Relaxed structures: In0.0625Al0.9375N/Al0.75Ga0.25N on AlN(0001)

Each layer is strained to the substrate's lattice, and an alloy is one quasirandom cell.

A superlattice of the two layers (Al41Ga5In2N48), relaxed in r2SCAN:
96
Lattice="6.204 0 0 -3.102 5.3728 0 0 0 30.283" pbc="T T T"
N 1.673 0.819 0.565
N 4.531 0.819 0.563
N 0 3.718 0.634
N 3.102 3.58 0.653
Al 3.102 1.776 1.244
In 0 1.773 1.306
Al -1.549 4.484 1.261
Al 1.549 4.484 1.261
N 3.102 1.784 3.171
N -1.549 4.484 3.18
N 1.549 4.484 3.18
N 0 1.791 3.414
Al 1.572 0.886 3.847
Al 4.632 0.886 3.847
Al 0 3.608 3.841
Al 3.102 3.581 3.78
N 1.564 0.89 5.733
N 4.64 0.89 5.734
N 0 3.598 5.73
N 3.102 3.582 5.681
Al 0 1.793 6.303
Al 3.102 1.801 6.318
Al -1.559 4.474 6.316
Al 1.559 4.474 6.316
N 0 1.793 8.219
N 3.102 1.807 8.199
N -1.564 4.471 8.198
N 1.564 4.471 8.198
Al 1.566 0.888 8.787
Al 4.638 0.888 8.787
Al 0 3.601 8.787
Al 3.102 3.583 8.829
N 1.671 0.827 10.661
N 4.533 0.827 10.66
N 3.102 3.584 10.749
N 0 3.724 10.661
Al 3.102 1.781 11.337
Al -1.541 4.485 11.34
Al 1.541 4.485 11.34
In 0 1.793 11.389
N 3.102 1.786 13.257
N -1.546 4.481 13.261
N 1.546 4.481 13.261
N -0.001 1.792 13.498
Al 1.574 0.884 13.926
Al 4.63 0.884 13.928
Al 0 3.608 13.933
Al 3.102 3.582 13.867
N 1.568 0.889 15.809
N 4.636 0.888 15.813
N 0 3.599 15.82
N 3.102 3.58 15.775
Al 0.001 1.787 16.372
Al 3.101 1.794 16.412
Al -1.557 4.479 16.403
Al 1.557 4.478 16.406
N 0.002 1.749 18.269
N 3.1 1.794 18.308
N -1.589 4.498 18.284
N 1.589 4.495 18.293
Al 1.549 0.896 18.907
Al 4.655 0.899 18.898
Ga -0.003 3.579 18.902
Al 3.105 3.581 18.908
N 1.55 0.893 20.813
N 4.655 0.933 20.793
N -0.034 3.564 20.846
N 3.137 3.566 20.794
Al 0.001 1.786 21.42
Al 3.102 1.792 21.405
Al -1.556 4.479 21.43
Ga 1.557 4.479 21.437
N 0 1.829 23.308
N 3.102 1.83 23.295
N -1.552 4.44 23.33
N 1.551 4.441 23.39
Ga 1.552 0.898 23.962
Ga 4.651 0.906 23.973
Al -0.007 3.579 23.965
Al 3.108 3.578 23.958
N 3.105 3.575 25.85
N 1.552 0.897 25.918
N 4.652 0.9 25.926
N -0.003 3.576 25.87
Al 0.001 1.794 26.5
Al 3.101 1.802 26.49
Al -1.558 4.469 26.469
Al 1.558 4.467 26.462
N 1.594 4.485 28.35
N 0.001 1.752 28.398
N 3.101 1.802 28.38
N -1.595 4.486 28.354
Al 1.569 0.882 28.973
Al 4.635 0.882 28.969
Ga 0 3.6 28.988
Al 3.101 3.579 29.006

A superlattice of the two layers (Al41Ga6InN48), relaxed in r2SCAN:
96
Lattice="6.204 0 0 -3.102 5.3728 0 0 0 30.283" pbc="T T T"
N -0.001 1.787 0.649
N 3.102 1.789 0.641
N -1.554 4.479 0.65
N 1.552 4.479 0.712
Al 1.55 0.896 1.254
Al 4.653 0.904 1.266
Al -0.007 3.576 1.26
Al 3.108 3.577 1.259
N 3.105 3.579 3.146
N 1.549 0.897 3.155
N 4.654 0.9 3.162
N -0.004 3.577 3.158
Al 1.555 4.474 3.744
Al 0 1.791 3.771
Al 3.101 1.795 3.755
Al -1.556 4.475 3.751
N 3.101 1.8 5.644
N -1.56 4.473 5.642
N 1.559 4.472 5.638
N 0 1.79 5.681
Al 1.568 0.885 6.245
Al 4.635 0.884 6.242
Al 0 3.602 6.242
Al 3.101 3.582 6.27
N 1.671 0.825 8.122
N 4.532 0.825 8.12
N 0 3.721 8.12
N 3.102 3.582 8.201
Al 3.102 1.78 8.798
Al -1.542 4.482 8.801
Al 1.541 4.482 8.801
In -0.001 1.791 8.853
N 3.102 1.785 10.724
N -1.546 4.479 10.728
N 1.546 4.479 10.728
N 0 1.791 10.966
Al 3.102 3.58 11.338
Al 1.574 0.883 11.396
Al 4.63 0.883 11.398
Al 0 3.606 11.402
N 3.102 3.579 13.25
N 1.568 0.888 13.284
N 4.637 0.887 13.287
N 0.001 3.598 13.295
Al 0.001 1.786 13.85
Al 3.101 1.793 13.89
Al -1.557 4.478 13.88
Al 1.557 4.477 13.884
N 0.002 1.749 15.753
N 3.1 1.793 15.79
N -1.589 4.497 15.767
N 1.589 4.495 15.775
Al 1.549 0.895 16.392
Al 4.655 0.899 16.384
Ga -0.002 3.578 16.387
Al 3.105 3.58 16.393
N 1.55 0.893 18.304
N 4.655 0.933 18.284
N -0.033 3.564 18.336
N 3.138 3.565 18.283
Al 0.002 1.787 18.914
Al 3.102 1.793 18.9
Al -1.556 4.479 18.923
Ga 1.558 4.478 18.932
N 0 1.829 20.807
N 3.102 1.832 20.795
N -1.553 4.44 20.827
N 1.553 4.441 20.889
Ga 1.554 0.898 21.462
Ga 4.651 0.905 21.474
Al -0.007 3.58 21.464
Al 3.109 3.578 21.465
N 1.554 0.898 23.42
N 4.65 0.901 23.43
N -0.003 3.58 23.373
N 3.105 3.577 23.368
Al 0.002 1.795 23.994
Al 3.101 1.798 24.006
Al -1.553 4.474 23.982
Al 1.554 4.472 23.979
N 0.003 1.753 25.883
N 3.099 1.793 25.904
N -1.585 4.497 25.875
N 1.585 4.494 25.88
Al 1.551 0.895 26.505
Al 4.653 0.898 26.495
Ga -0.002 3.582 26.512
Al 3.105 3.581 26.502
N 1.55 0.895 28.415
N 4.654 0.935 28.393
N 3.137 3.564 28.398
N -0.034 3.563 28.459
Al 0.001 1.782 29.032
Al 3.102 1.79 29.019
Al -1.557 4.483 29.035
Ga 1.558 4.483 29.043
